Relaxed structures from a DFT study of an adatom of C on free-standing monolayer phosphorene

They can include metastable forms and reference structures, such as a clean host or a free molecule. Learned potentials proposed many of the starting structures, and made any amorphous part.

A slab (CP144, charge +2), relaxed in r2SCAN+rVV10:
145
Lattice="19.7268 0 0 0 27.5215 0 0 0 18" pbc="T T F"
P 0 27.159 7.417
P 1.622 25.672 7.626
P 18.103 25.672 7.621
P 3.332 27.088 7.748
P 16.394 27.089 7.745
P 4.974 25.597 7.842
P 14.752 25.598 7.841
P 6.611 27.092 7.891
P 9.863 27.091 7.948
P 13.115 27.093 7.891
P 8.239 25.603 7.963
P 11.487 25.604 7.963
P 1.631 2.686 8.14
P 4.919 2.688 8.144
P 8.217 2.734 8.114
P 11.508 2.735 8.113
P 14.806 2.689 8.141
P 18.094 2.688 8.138
P 0.001 22.41 8.071
P 16.451 4.148 8.249
P 0 4.155 8.244
P 6.547 4.171 8.244
P 9.862 4.205 8.226
P 13.177 4.173 8.243
P 6.572 22.503 8.244
P 9.864 22.476 8.23
P 13.156 22.504 8.246
P 3.275 4.146 8.251
P 1.691 21.017 8.304
P 18.037 21.019 8.306
P 3.24 22.586 8.285
P 16.489 22.588 8.288
P 1.642 7.278 8.403
P 4.925 7.275 8.399
P 8.212 7.27 8.396
P 11.513 7.27 8.396
P 14.801 7.276 8.398
P 18.085 7.278 8.403
P 0 8.745 8.433
P 3.285 8.744 8.432
P 6.571 8.74 8.431
P 9.863 8.733 8.423
P 13.155 8.74 8.43
P 16.442 8.745 8.432
P 8.208 21.019 8.361
P 11.521 21.02 8.362
P 4.881 21.112 8.412
P 14.848 21.114 8.414
P 1.645 11.889 8.47
P 4.933 11.89 8.471
P 8.22 11.89 8.469
P 11.506 11.89 8.469
P 14.793 11.89 8.471
P 18.082 11.889 8.47
P 0 13.357 8.479
P 3.289 13.358 8.481
P 6.577 13.359 8.484
P 9.863 13.36 8.477
P 13.15 13.359 8.484
P 16.438 13.358 8.481
P 1.65 16.505 8.485
P 4.935 16.507 8.497
P 8.218 16.527 8.492
P 11.51 16.527 8.493
P 14.793 16.508 8.497
P 18.077 16.505 8.485
P 0 17.965 8.477
P 3.294 17.972 8.492
P 6.565 17.989 8.497
P 9.864 17.991 8.503
P 13.163 17.989 8.497
P 16.433 17.972 8.493
P 19.724 0.212 9.629
P 1.373 25.113 9.815
P 18.352 25.11 9.808
P 3.287 0.156 9.909
P 16.438 0.158 9.906
P 6.592 0.278 10.026
P 13.133 0.28 10.026
P 4.943 25.001 10.004
P 14.783 25.005 10.004
P 9.863 0.332 10.064
P 1.646 1.597 10.141
P 18.077 1.601 10.139
P 8.206 1.777 10.147
P 11.52 1.778 10.146
P 0.001 23.4 10.065
P 8.228 24.932 10.114
P 11.499 24.934 10.113
P 4.897 1.67 10.157
P 14.828 1.672 10.154
P 9.864 23.463 10.248
P 6.553 23.514 10.253
P 13.175 23.516 10.253
P 3.235 23.683 10.286
P 16.494 23.689 10.289
P -0.001 4.883 10.373
P 3.279 4.877 10.38
P 6.568 4.884 10.378
P 9.863 4.889 10.366
P 13.158 4.884 10.377
P 16.447 4.877 10.378
P 11.512 6.356 10.449
P 1.635 20.339 10.449
C 19.721 26.164 10.436
P 1.641 6.352 10.456
P 4.921 6.351 10.452
P 8.214 6.356 10.45
P 14.804 6.351 10.451
P 18.085 6.353 10.455
P 9.863 9.545 10.525
P 0 9.558 10.531
P 3.287 9.556 10.532
P 6.575 9.552 10.531
P 13.151 9.552 10.53
P 16.439 9.556 10.531
P 1.644 11.028 10.548
P 4.933 11.024 10.547
P 8.223 11.02 10.544
P 11.504 11.02 10.543
P 14.794 11.024 10.546
P 18.082 11.028 10.547
P 0.001 18.862 10.535
P 4.918 20.342 10.529
P 8.213 20.338 10.501
P 11.515 20.338 10.502
P 14.81 20.343 10.53
P 18.093 20.339 10.451
P 0 14.192 10.567
P 3.287 14.192 10.57
P 6.58 14.192 10.573
P 9.864 14.204 10.564
P 13.147 14.192 10.573
P 16.44 14.192 10.57
P 1.643 15.663 10.573
P 4.934 15.66 10.583
P 8.217 15.672 10.578
P 11.51 15.671 10.578
P 14.793 15.66 10.583
P 18.084 15.663 10.573
P 3.276 18.867 10.557
P 6.564 18.869 10.564
P 9.864 18.866 10.572
P 13.164 18.869 10.564
P 16.452 18.867 10.558

A slab (CP144, charge +2), relaxed in r2SCAN+rVV10:
145
Lattice="19.7268 0 0 0 27.5215 0 0 0 18" pbc="T T F"
P 14.761 25.534 7.808
P 18.123 25.453 7.762
P 16.477 26.915 7.754
P 3.286 13.349 7.941
P 9.849 13.348 7.949
P 6.573 13.35 7.947
P 13.135 13.35 7.948
P 16.427 13.35 7.94
P 19.721 13.351 7.938
P 11.504 16.447 7.916
P 14.793 16.447 7.91
P 18.086 16.448 7.908
P 1.649 16.451 7.912
P 4.937 16.453 7.917
P 8.221 16.451 7.918
P 0.004 17.915 7.905
P 3.294 17.917 7.908
P 6.581 17.918 7.91
P 9.864 17.915 7.907
P 13.149 17.913 7.903
P 16.439 17.913 7.901
P 1.671 21.007 7.883
P 4.96 21.014 7.892
P 8.236 21.033 7.893
P 11.503 21.014 7.882
P 14.789 20.994 7.864
P 18.1 21.003 7.864
P 0.023 22.467 7.88
P 3.316 22.475 7.88
P 6.592 22.495 7.89
P 9.876 22.5 7.882
P 13.152 22.473 7.862
P 16.44 22.454 7.855
P 1.714 25.563 7.887
P 11.517 25.67 7.903
P 0.008 26.958 7.907
P 13.199 27.101 7.877
P 14.859 2.827 7.962
P 16.333 4.475 7.974
P 1.651 7.335 8.029
P 4.912 7.279 8.043
P 11.489 7.305 8.045
P 14.746 7.357 8.043
P 18.06 7.353 8.024
P 6.562 8.734 8.026
P 9.832 8.748 8.031
P -0.001 8.801 7.995
P 3.307 8.788 7.994
P 13.099 8.812 8.02
P 16.401 8.816 7.992
P 1.64 11.885 7.954
P 4.931 11.885 7.959
P 8.209 11.88 7.965
P 11.49 11.883 7.972
P 14.779 11.885 7.961
P 18.074 11.885 7.956
P 4.954 25.657 7.956
P 8.234 25.685 7.952
P 3.292 27.103 7.993
P 6.581 27.138 8.02
P 9.884 27.145 7.989
P 4.872 2.668 8.146
P 8.2 2.685 8.092
P 11.52 2.725 8.05
P 17.97 3.019 8.13
P 6.528 4.129 8.11
P 9.842 4.159 8.084
P 13.149 4.206 8.079
P 0.018 4.319 8.094
P 8.202 7.271 8.061
P 1.507 2.679 8.168
P 3.199 4.096 8.184
P 16.539 0.162 9.858
P 16.438 23.278 9.944
P 18.087 24.73 9.885
P 14.809 24.757 9.91
P 13.298 0.392 9.978
P 15.02 1.812 9.987
P 3.286 14.186 10.028
P 6.574 14.188 10.034
P 9.856 14.188 10.035
P 13.146 14.187 10.033
P 16.435 14.185 10.026
P 19.724 14.185 10.025
P 1.642 15.651 10.014
P 4.93 15.65 10.019
P 8.216 15.654 10.022
P 11.501 15.652 10.021
P 14.792 15.652 10.014
P 18.08 15.651 10.01
P 0.007 18.745 9.993
P 3.3 18.744 9.999
P 6.59 18.746 10.001
P 9.869 18.747 9.997
P 13.152 18.743 9.992
P 16.443 18.745 9.988
P 1.655 20.208 9.984
P 4.946 20.207 9.991
P 8.23 20.215 9.99
P 11.512 20.212 9.983
P 14.797 20.208 9.969
P 18.089 20.21 9.967
P 0.019 23.282 9.979
P 3.32 23.277 9.981
P 6.601 23.313 9.988
P 9.892 23.332 9.975
P 13.16 23.301 9.954
P 1.674 24.737 9.974
P 4.947 24.76 10.02
P 8.24 24.784 10.013
P 11.54 24.792 9.978
P 3.228 0.306 10.12
P 6.576 0.356 10.145
P 9.927 0.377 10.105
C 18.138 0.867 10.052
P 11.608 1.834 10.107
P 16.39 5.138 10.1
P 11.482 6.488 10.145
P 1.668 6.609 10.147
P 18.051 6.607 10.131
P 3.285 9.633 10.079
P 6.559 9.618 10.099
P 9.846 9.625 10.106
P 13.122 9.648 10.103
P 16.423 9.64 10.079
P 19.718 9.638 10.079
P 1.641 11.098 10.059
P 4.928 11.094 10.064
P 8.2 11.082 10.071
P 11.475 11.109 10.082
P 14.776 11.106 10.069
P 18.073 11.104 10.062
P 19.677 27.441 10.105
P 1.414 1.67 10.209
P 4.875 1.786 10.205
P 8.24 1.827 10.17
P 18.41 2.572 10.246
P 3.234 5.048 10.23
P 6.545 4.998 10.184
P 9.853 5.005 10.167
P 13.153 5.055 10.168
P 0.004 5.187 10.168
P 4.912 6.474 10.15
P 8.197 6.458 10.16
P 14.734 6.596 10.158

A slab (CP144, charge +2), relaxed in r2SCAN+rVV10:
145
Lattice="19.7268 0 0 0 27.5215 0 0 0 18" pbc="T T F"
P 18.044 25.44 7.794
P 1.677 25.521 7.837
P 19.69 26.902 7.773
P 1.58 2.81 7.93
P 0.107 4.459 7.922
P 14.79 7.331 7.944
P 18.107 7.348 7.945
P 6.606 8.745 7.941
P 9.878 8.73 7.933
P 0.039 8.812 7.911
P 3.339 8.809 7.936
P 13.134 8.786 7.904
P 16.443 8.798 7.911
P 1.66 11.892 7.892
P 4.948 11.891 7.899
P 8.23 11.888 7.887
P 11.51 11.894 7.882
P 14.801 11.893 7.881
P 18.093 11.892 7.887
P 0.013 13.359 7.886
P 3.304 13.358 7.891
P 6.59 13.357 7.888
P 9.867 13.359 7.884
P 13.155 13.358 7.881
P 16.446 13.359 7.883
P 1.646 16.458 7.893
P 4.935 16.458 7.896
P 8.219 16.463 7.895
P 11.503 16.465 7.894
P 14.791 16.462 7.892
P 18.081 16.459 7.891
P 0.001 17.924 7.903
P 3.291 17.923 7.903
P 6.575 17.926 7.903
P 9.859 17.929 7.905
P 13.147 17.928 7.905
P 16.436 17.926 7.905
P 1.651 20.997 7.895
P 4.937 21.017 7.909
P 8.204 21.035 7.918
P 11.48 21.017 7.917
P 14.77 21.009 7.911
P 18.067 21.005 7.895
P 0 22.455 7.894
P 3.288 22.474 7.897
P 6.564 22.501 7.914
P 9.848 22.496 7.921
P 13.125 22.476 7.913
P 16.417 22.468 7.916
P 14.728 25.552 7.913
P 4.922 25.657 7.925
P 16.435 26.946 7.923
P 3.239 27.087 7.887
P 4.918 2.71 8.013
P 6.597 4.144 8.024
P 9.912 4.114 8.048
P 3.29 4.192 8.025
P 16.424 4.301 8.042
P 4.949 7.301 7.96
P 8.237 7.268 7.972
P 11.529 7.276 7.954
P 1.693 7.352 7.964
P 11.488 25.646 7.977
P 8.206 25.673 7.97
P 6.555 27.132 7.992
P 9.86 27.125 8.023
P 13.149 27.091 8.002
P 8.239 2.67 8.05
P 11.57 2.653 8.107
P 14.934 2.664 8.135
P 18.199 3.002 8.103
P 13.243 4.082 8.128
P 19.628 0.174 9.867
P 18.08 24.729 9.922
P 1.632 24.756 9.944
P 3.143 0.405 9.977
P 1.421 1.826 9.971
P 0.051 5.147 10.039
P 0.017 9.634 9.999
P 3.319 9.642 10.02
P 6.595 9.619 10.018
P 9.881 9.612 10.008
P 13.154 9.626 9.99
P 16.447 9.632 9.996
P 1.664 11.099 9.994
P 4.966 11.102 10.003
P 8.24 11.075 9.987
P 11.512 11.086 9.981
P 14.798 11.09 9.981
P 18.093 11.097 9.988
P 0.005 14.171 9.982
P 3.295 14.173 9.986
P 6.585 14.173 9.984
P 9.866 14.173 9.981
P 13.153 14.171 9.978
P 16.442 14.171 9.979
P 1.649 15.638 9.987
P 4.94 15.637 9.99
P 8.224 15.639 9.988
P 11.51 15.635 9.986
P 14.797 15.636 9.984
P 18.086 15.636 9.983
P 3.289 18.73 10.001
P 6.572 18.734 10.003
P 9.85 18.733 10.005
P 13.14 18.731 10.006
P 16.432 18.732 10.004
P 19.724 18.732 10
P 1.644 20.196 9.994
P 4.929 20.2 10.004
P 8.21 20.203 10.009
P 11.494 20.195 10.011
P 14.784 20.196 10.007
P 18.078 20.197 9.992
P 0.003 23.276 9.983
P 3.283 23.301 9.991
P 6.55 23.333 10.007
P 9.838 23.314 10.018
P 13.119 23.277 10.014
P 16.42 23.281 10.016
P 14.765 24.737 10.006
P 4.901 24.794 10.006
P 8.2 24.786 10.038
P 11.492 24.762 10.047
P 13.21 0.319 10.12
P 6.514 0.39 10.099
P 9.863 0.37 10.138
C 18.029 0.881 10.052
P 4.833 1.848 10.083
P 8.2 1.842 10.141
P 6.587 5.013 10.097
P 9.894 5.006 10.111
P 3.288 5.063 10.105
P 16.433 5.195 10.106
P 4.959 6.495 10.065
P 8.243 6.466 10.075
P 11.527 6.481 10.065
P 1.707 6.604 10.084
P 14.771 6.617 10.066
P 18.114 6.614 10.057
P 16.489 27.454 10.117
P 15.023 1.683 10.19
P 11.563 1.802 10.179
P 17.762 2.589 10.227
P 13.205 5.058 10.162

A slab (CP144, charge +2, net moment 2 μB), relaxed in r2SCAN+rVV10:
145
Lattice="19.7268 0 0 0 27.5215 0 0 0 18" pbc="T T F"
P 18.083 25.452 7.629
P 16.448 26.923 7.698
P 19.718 26.923 7.698
P 1.649 11.892 7.836
P 4.939 11.892 7.841
P 8.22 11.889 7.839
P 11.501 11.892 7.84
P 14.791 11.891 7.836
P 18.083 11.892 7.837
P 0.003 13.361 7.834
P 3.294 13.36 7.835
P 6.581 13.358 7.837
P 9.859 13.358 7.837
P 13.146 13.36 7.835
P 16.436 13.361 7.834
P 1.649 16.464 7.831
P 4.936 16.466 7.84
P 8.22 16.47 7.844
P 11.503 16.466 7.841
P 14.791 16.464 7.83
P 18.083 16.465 7.824
P 0.003 17.93 7.845
P 3.293 17.933 7.845
P 6.578 17.933 7.847
P 9.862 17.934 7.847
P 13.147 17.933 7.845
P 16.437 17.93 7.844
P 1.663 21.007 7.823
P 4.948 21.025 7.842
P 11.491 21.025 7.843
P 14.777 21.007 7.822
P 18.084 21.011 7.804
P 0.013 22.463 7.819
P 3.301 22.485 7.826
P 6.577 22.51 7.842
P 9.863 22.51 7.843
P 13.139 22.485 7.826
P 16.427 22.463 7.818
P 1.703 25.544 7.751
P 14.736 25.544 7.751
P 0.047 4.341 7.926
P 16.393 4.34 7.926
P 1.668 7.333 7.912
P 4.929 7.282 7.91
P 8.22 7.264 7.924
P 11.511 7.282 7.909
P 14.772 7.333 7.912
P 18.083 7.336 7.905
P 6.583 8.733 7.889
P 9.857 8.733 7.888
P 0.014 8.798 7.87
P 3.32 8.789 7.872
P 13.12 8.789 7.871
P 16.426 8.798 7.87
P 8.22 21.048 7.852
P 4.94 25.668 7.863
P 8.22 25.685 7.888
P 11.5 25.668 7.863
P 3.267 27.109 7.852
P 6.571 27.145 7.932
P 9.869 27.145 7.932
P 13.173 27.109 7.852
P 1.554 2.721 7.964
P 4.896 2.683 7.994
P 8.22 2.673 7.994
P 11.544 2.683 7.995
P 14.886 2.72 7.964
P 3.241 4.138 8.019
P 6.563 4.133 7.983
P 9.877 4.133 7.983
P 13.199 4.137 8.02
P 18.084 2.952 8.157
P 16.524 0.076 9.844
P 19.643 0.075 9.844
P 18.083 24.758 9.766
P 1.653 11.096 9.936
P 4.945 11.091 9.941
P 8.22 11.072 9.937
P 11.494 11.091 9.941
P 14.786 11.096 9.936
P 18.083 11.101 9.937
P 0.001 14.178 9.926
P 3.289 14.177 9.928
P 6.578 14.179 9.93
P 9.862 14.179 9.931
P 13.151 14.177 9.928
P 16.438 14.178 9.926
P 1.646 15.646 9.923
P 4.933 15.643 9.933
P 8.22 15.643 9.936
P 11.506 15.643 9.933
P 14.794 15.646 9.923
P 18.083 15.645 9.916
P 0.002 18.747 9.937
P 3.293 18.744 9.941
P 13.147 18.744 9.941
P 16.438 18.747 9.936
P 6.579 18.75 9.943
P 9.861 18.751 9.944
P 1.648 20.212 9.924
P 4.935 20.215 9.939
P 8.22 20.218 9.944
P 11.505 20.215 9.94
P 14.792 20.212 9.923
P 18.083 20.211 9.906
P 0.003 23.31 9.906
P 3.294 23.311 9.919
P 6.573 23.341 9.935
P 9.867 23.341 9.935
P 13.145 23.31 9.919
P 16.437 23.31 9.905
P 1.646 24.77 9.852
P 4.921 24.798 9.94
P 11.518 24.798 9.941
P 14.794 24.77 9.852
P 3.192 0.346 9.974
P 13.247 0.346 9.975
P 6.547 0.375 10.05
C 18.083 0.876 9.974
P 1.439 1.74 10.01
P 15 1.74 10.011
P 0.038 5.151 10.008
P 16.401 5.151 10.008
P 4.935 6.482 10.018
P 8.22 6.462 10.027
P 11.504 6.483 10.017
P 1.688 6.601 10.031
P 14.752 6.601 10.031
P 18.083 6.588 10.013
P 0.004 9.633 9.952
P 3.3 9.63 9.955
P 6.576 9.613 9.963
P 9.863 9.612 9.962
P 13.14 9.63 9.954
P 16.436 9.633 9.952
P 8.22 24.803 9.959
P 9.893 0.375 10.05
P 4.856 1.824 10.065
P 8.22 1.842 10.084
P 11.584 1.823 10.066
P 6.567 5.004 10.055
P 9.873 5.004 10.055
P 3.263 5.05 10.082
P 13.177 5.051 10.082
P 18.083 2.618 10.371

A slab (CP144), relaxed in r2SCAN+rVV10:
145
Lattice="19.7268 0 0 0 27.5215 0 0 0 18" pbc="T T F"
P 1.643 16.448 7.846
P 18.077 16.45 7.845
P 14.786 16.451 7.849
P 3.288 17.916 7.841
P 6.572 17.921 7.843
P 9.854 17.923 7.844
P 13.141 17.922 7.843
P 16.431 17.919 7.842
P 19.723 17.916 7.838
P 1.649 21.005 7.82
P 4.933 21.026 7.84
P 11.469 21.021 7.845
P 14.765 21.016 7.845
P 18.059 21.015 7.824
P 3.285 22.487 7.838
P 19.722 22.465 7.832
P 1.671 25.536 7.808
P 18.027 25.457 7.779
P 19.678 26.915 7.759
P 1.577 2.83 7.929
P 0.096 4.474 7.926
P 0.037 8.821 7.937
P 13.129 8.797 7.941
P 16.438 8.806 7.939
P 1.659 11.884 7.905
P 4.949 11.883 7.912
P 8.228 11.877 7.907
P 11.506 11.882 7.904
P 14.795 11.884 7.898
P 18.089 11.885 7.9
P 0.01 13.351 7.88
P 3.304 13.352 7.886
P 6.59 13.352 7.889
P 9.865 13.352 7.886
P 13.149 13.351 7.882
P 16.441 13.352 7.878
P 4.933 16.447 7.851
P 8.215 16.45 7.853
P 11.498 16.452 7.852
P 8.2 21.044 7.852
P 6.559 22.516 7.857
P 9.842 22.512 7.864
P 13.116 22.486 7.853
P 16.409 22.483 7.863
P 14.727 25.567 7.91
P 4.913 25.673 7.903
P 3.23 27.106 7.874
P 4.917 2.72 8.023
P 3.293 4.21 8.035
P 6.598 4.157 8.042
P 16.421 4.31 8.034
P 4.952 7.303 7.991
P 8.237 7.269 8.008
P 11.528 7.279 7.988
P 14.784 7.34 7.971
P 1.694 7.361 7.991
P 18.105 7.357 7.971
P 9.877 8.737 7.972
P 3.345 8.815 7.959
P 6.607 8.752 7.977
P 8.201 25.685 7.951
P 11.48 25.653 7.96
P 16.426 26.971 7.95
P 6.549 27.15 7.983
P 9.856 27.141 8.022
P 13.143 27.102 8.009
P 8.239 2.677 8.066
P 11.567 2.652 8.13
P 18.197 3.01 8.121
P 9.914 4.125 8.077
P 14.942 2.662 8.167
P 13.247 4.079 8.152
P 19.62 0.177 9.852
P 1.646 15.656 9.946
P 14.793 15.656 9.947
P 18.083 15.655 9.944
P 3.284 18.736 9.929
P 6.567 18.738 9.934
P 9.845 18.738 9.936
P 13.133 18.735 9.935
P 16.427 18.738 9.931
P 19.719 18.738 9.925
P 1.639 20.203 9.915
P 4.925 20.207 9.931
P 8.205 20.211 9.938
P 11.488 20.205 9.936
P 14.778 20.201 9.934
P 18.073 20.204 9.916
P 0 23.262 9.924
P 3.276 23.294 9.935
P 1.623 24.749 9.905
P 18.078 24.716 9.892
P 3.13 0.414 9.967
P 1.404 1.837 9.958
P 0.052 5.154 10.045
P 0.017 9.645 10.02
P 3.318 9.648 10.039
P 6.593 9.625 10.048
P 9.878 9.618 10.041
P 13.151 9.636 10.022
P 16.445 9.639 10.02
P 1.665 11.111 10.01
P 4.963 11.112 10.019
P 8.239 11.088 10.011
P 11.507 11.101 10.009
P 14.796 11.103 10.001
P 18.091 11.108 10.004
P 0.002 14.188 9.962
P 3.292 14.189 9.967
P 6.582 14.189 9.971
P 9.863 14.19 9.969
P 13.149 14.188 9.965
P 16.438 14.188 9.961
P 4.936 15.657 9.952
P 8.221 15.661 9.954
P 11.506 15.657 9.951
P 6.543 23.323 9.954
P 9.831 23.303 9.968
P 13.11 23.255 9.957
P 16.414 23.266 9.969
P 14.752 24.719 9.987
P 4.895 24.788 9.969
P 8.194 24.781 10.004
P 11.489 24.752 10.017
P 13.208 0.311 10.129
P 6.508 0.384 10.095
P 9.857 0.364 10.142
C 18.017 0.874 10.058
P 8.194 1.843 10.149
P 4.83 1.851 10.082
P 6.587 5.007 10.119
P 9.894 5.004 10.138
P 3.284 5.061 10.118
P 16.434 5.187 10.099
P 4.959 6.495 10.092
P 8.242 6.469 10.107
P 11.53 6.483 10.096
P 1.706 6.61 10.104
P 14.774 6.613 10.087
P 18.111 6.614 10.077
P 15.022 1.683 10.225
P 11.56 1.801 10.198
P 17.763 2.579 10.241
P 13.207 5.052 10.182
P 16.477 27.44 10.151

A slab (CP144, net moment 2 μB), relaxed in r2SCAN+rVV10:
145
Lattice="19.7268 0 0 0 27.5215 0 0 0 18" pbc="T T F"
P 18.083 21.017 7.749
P 18.083 25.478 7.694
P 18.083 7.34 7.843
P 6.585 8.741 7.841
P 9.856 8.741 7.841
P 0.015 8.8 7.811
P 3.323 8.794 7.817
P 13.117 8.793 7.817
P 16.425 8.8 7.811
P 1.65 11.887 7.778
P 4.941 11.886 7.784
P 8.22 11.881 7.784
P 11.5 11.885 7.784
P 14.79 11.887 7.778
P 18.084 11.887 7.777
P 0.004 13.355 7.765
P 3.296 13.355 7.77
P 6.582 13.356 7.773
P 9.858 13.356 7.773
P 13.145 13.355 7.77
P 16.437 13.355 7.765
P 1.649 16.457 7.755
P 4.937 16.458 7.76
P 8.22 16.458 7.762
P 11.503 16.458 7.76
P 14.792 16.457 7.755
P 18.084 16.457 7.752
P 0.003 17.924 7.754
P 3.293 17.926 7.758
P 6.579 17.929 7.762
P 9.861 17.929 7.762
P 13.147 17.926 7.758
P 16.438 17.924 7.754
P 1.661 21.018 7.759
P 4.95 21.031 7.772
P 11.49 21.031 7.772
P 14.779 21.018 7.758
P 8.22 21.051 7.783
P 0.01 22.478 7.766
P 3.303 22.493 7.775
P 6.578 22.52 7.794
P 9.862 22.52 7.794
P 13.137 22.493 7.774
P 16.43 22.479 7.765
P 1.687 25.562 7.778
P 14.753 25.562 7.778
P 16.457 26.966 7.763
P 19.71 26.966 7.762
P 0.048 4.336 7.878
P 16.393 4.335 7.879
P 1.671 7.336 7.852
P 4.933 7.284 7.86
P 8.22 7.265 7.877
P 11.507 7.284 7.86
P 14.769 7.336 7.852
P 4.934 25.67 7.864
P 8.22 25.683 7.882
P 11.505 25.67 7.864
P 3.262 27.11 7.868
P 6.569 27.146 7.929
P 9.871 27.146 7.929
P 13.178 27.109 7.868
P 1.554 2.721 7.95
P 4.898 2.68 7.975
P 8.22 2.671 7.971
P 11.543 2.68 7.975
P 14.886 2.72 7.95
P 3.246 4.138 7.979
P 6.563 4.135 7.95
P 9.877 4.135 7.95
P 13.194 4.138 7.978
P 18.085 2.945 8.102
P 1.646 15.648 9.849
P 14.794 15.648 9.849
P 18.083 15.647 9.846
P 0.002 18.737 9.846
P 16.438 18.737 9.846
P 1.649 20.203 9.85
P 14.791 20.203 9.849
P 18.083 20.203 9.841
P 18.083 24.729 9.811
P 16.504 0.062 9.925
P 19.663 0.061 9.924
P 0.005 9.634 9.893
P 3.302 9.633 9.898
P 6.578 9.615 9.912
P 9.863 9.615 9.912
P 13.139 9.632 9.898
P 16.436 9.634 9.893
P 1.653 11.097 9.879
P 4.946 11.097 9.886
P 8.22 11.082 9.884
P 11.495 11.097 9.885
P 14.787 11.097 9.878
P 18.084 11.1 9.878
P 0.002 14.18 9.853
P 3.291 14.18 9.857
P 6.579 14.181 9.861
P 9.862 14.181 9.861
P 13.149 14.18 9.857
P 16.439 14.18 9.853
P 4.935 15.648 9.854
P 11.506 15.648 9.854
P 8.22 15.651 9.856
P 3.293 18.736 9.852
P 6.58 18.737 9.857
P 9.86 18.737 9.857
P 13.147 18.736 9.852
P 4.937 20.205 9.86
P 8.22 20.21 9.867
P 11.503 20.205 9.86
P 0.009 23.273 9.865
P 3.296 23.284 9.875
P 6.574 23.317 9.895
P 9.866 23.317 9.895
P 13.144 23.283 9.875
P 16.431 23.274 9.865
P 1.649 24.744 9.867
P 14.791 24.744 9.868
P 4.921 24.775 9.924
P 8.22 24.785 9.938
P 11.519 24.775 9.924
P 3.189 0.37 9.978
P 6.548 0.385 10.041
P 9.892 0.385 10.041
P 13.25 0.369 9.978
P 1.433 1.759 10.004
P 4.86 1.84 10.049
P 11.579 1.84 10.049
P 15.005 1.758 10.004
P 6.568 5.014 10.013
P 9.873 5.013 10.013
P 3.264 5.059 10.032
P 13.177 5.059 10.031
P 0.037 5.16 9.957
P 16.404 5.159 9.958
P 4.935 6.495 9.969
P 8.22 6.477 9.981
P 11.505 6.495 9.969
P 1.686 6.607 9.969
P 14.755 6.606 9.969
P 18.083 6.596 9.952
C 18.083 0.858 10.072
P 8.22 1.856 10.063
P 18.089 2.611 10.306

A slab (CP144), relaxed in r2SCAN+rVV10:
145
Lattice="19.7268 0 0 0 27.5215 0 0 0 18" pbc="T T F"
P 1.638 25.639 7.455
P 0.006 27.113 7.454
P 18.076 25.636 7.685
P 3.296 27.115 7.682
P 4.977 2.784 7.836
P 16.393 22.443 7.835
P 8.232 25.639 7.829
P 11.501 25.636 7.825
P 14.763 25.621 7.76
P 4.954 25.656 7.763
P 6.608 27.129 7.759
P 9.871 27.114 7.824
P 13.14 27.112 7.83
P 16.418 27.094 7.764
P 1.708 2.744 7.898
P 11.57 2.728 7.936
P 8.274 2.764 7.878
P 3.329 4.25 7.934
P 6.633 4.244 7.934
P 14.737 20.984 7.935
P 18.042 20.979 7.935
P 9.801 22.5 7.937
P 13.097 22.464 7.879
P 19.662 22.485 7.9
P 14.855 2.658 8.021
P 0.011 4.137 8.037
P 9.936 4.216 7.97
P 13.241 4.167 8.031
P 11.435 21.012 7.971
P 1.633 21.093 8.039
P 8.13 21.061 8.032
P 6.516 22.571 8.022
P 18.188 2.575 8.109
P 16.55 4.053 8.127
P 1.664 7.293 8.101
P 4.961 7.312 8.075
P 8.254 7.309 8.081
P 11.547 7.291 8.105
P 14.839 7.272 8.125
P 18.106 7.273 8.133
P 13.198 8.747 8.142
P 0.013 8.751 8.14
P 3.304 8.768 8.119
P 6.608 8.78 8.113
P 9.906 8.768 8.125
P 14.763 16.449 8.115
P 1.631 16.478 8.14
P 8.173 16.482 8.144
P 11.465 16.461 8.127
P 18.066 16.461 8.12
P 9.824 17.937 8.106
P 13.117 17.92 8.082
P 16.409 17.917 8.076
P 19.707 17.936 8.101
P 3.265 17.956 8.134
P 6.532 17.957 8.126
P 4.82 21.176 8.129
P 3.183 22.655 8.11
P 16.47 8.748 8.151
P 1.645 11.881 8.162
P 4.932 11.882 8.161
P 8.22 11.882 8.163
P 11.508 11.88 8.164
P 14.796 11.878 8.166
P 18.084 11.879 8.165
P -0.001 13.349 8.162
P 9.862 13.349 8.164
P 13.151 13.347 8.163
P 16.439 13.347 8.161
P 3.286 13.35 8.165
P 6.574 13.351 8.166
P 4.9 16.482 8.152
P 0.267 0.156 9.641
P 1.374 25.075 9.642
P 3.328 0.329 9.83
P 18.043 24.901 9.833
P 16.441 0.193 9.919
P 6.602 0.408 9.853
P 9.874 0.39 9.925
P 1.736 1.833 9.934
P 4.942 1.836 9.867
P 8.242 1.868 9.932
P 13.129 23.361 9.933
P 16.43 23.392 9.866
P 19.635 23.396 9.935
P 11.498 24.839 9.925
P 14.77 24.82 9.854
P 4.93 25.036 9.918
P 13.156 0.321 9.957
P 11.542 1.827 9.991
P 9.829 23.402 9.991
P 8.216 24.909 9.957
P 18.21 1.496 10.136
P 14.85 1.734 10.056
P 0.055 4.924 10.141
P 3.338 4.94 10.07
P 6.614 4.947 10.066
P 9.902 4.943 10.094
P 13.194 4.929 10.141
P 4.973 6.418 10.133
P 8.258 6.416 10.141
P 13.113 18.813 10.142
P 16.398 18.81 10.134
P 1.589 20.305 10.143
P 8.176 20.3 10.143
P 11.469 20.285 10.096
P 14.756 20.282 10.068
P 18.032 20.288 10.072
P 6.521 23.495 10.056
P 3.162 23.734 10.136
P 16.494 4.912 10.203
P 1.691 6.404 10.162
P 11.551 6.407 10.168
P 14.848 6.387 10.193
P 18.133 6.391 10.202
P 0.014 9.564 10.234
P 3.301 9.561 10.221
P 6.592 9.562 10.218
P 9.881 9.562 10.226
P 13.172 9.563 10.237
P 16.455 9.568 10.242
P 1.658 11.034 10.243
P 4.945 11.032 10.24
P 8.235 11.034 10.242
P 11.524 11.033 10.246
P 18.098 11.038 10.249
P 3.273 14.191 10.25
P 9.846 14.195 10.246
P 13.136 14.195 10.243
P 16.426 14.196 10.24
P 19.713 14.194 10.243
P 1.63 15.665 10.235
P 4.916 15.661 10.243
P 8.199 15.666 10.238
P 11.489 15.667 10.227
P 14.779 15.667 10.219
P 18.069 15.668 10.222
P 3.237 18.838 10.203
P 6.523 18.842 10.194
P 9.82 18.822 10.17
P 19.68 18.825 10.163
P 4.876 20.317 10.205
P 14.81 11.039 10.251
P 6.561 14.189 10.251
C 0.813 26.374 10.546
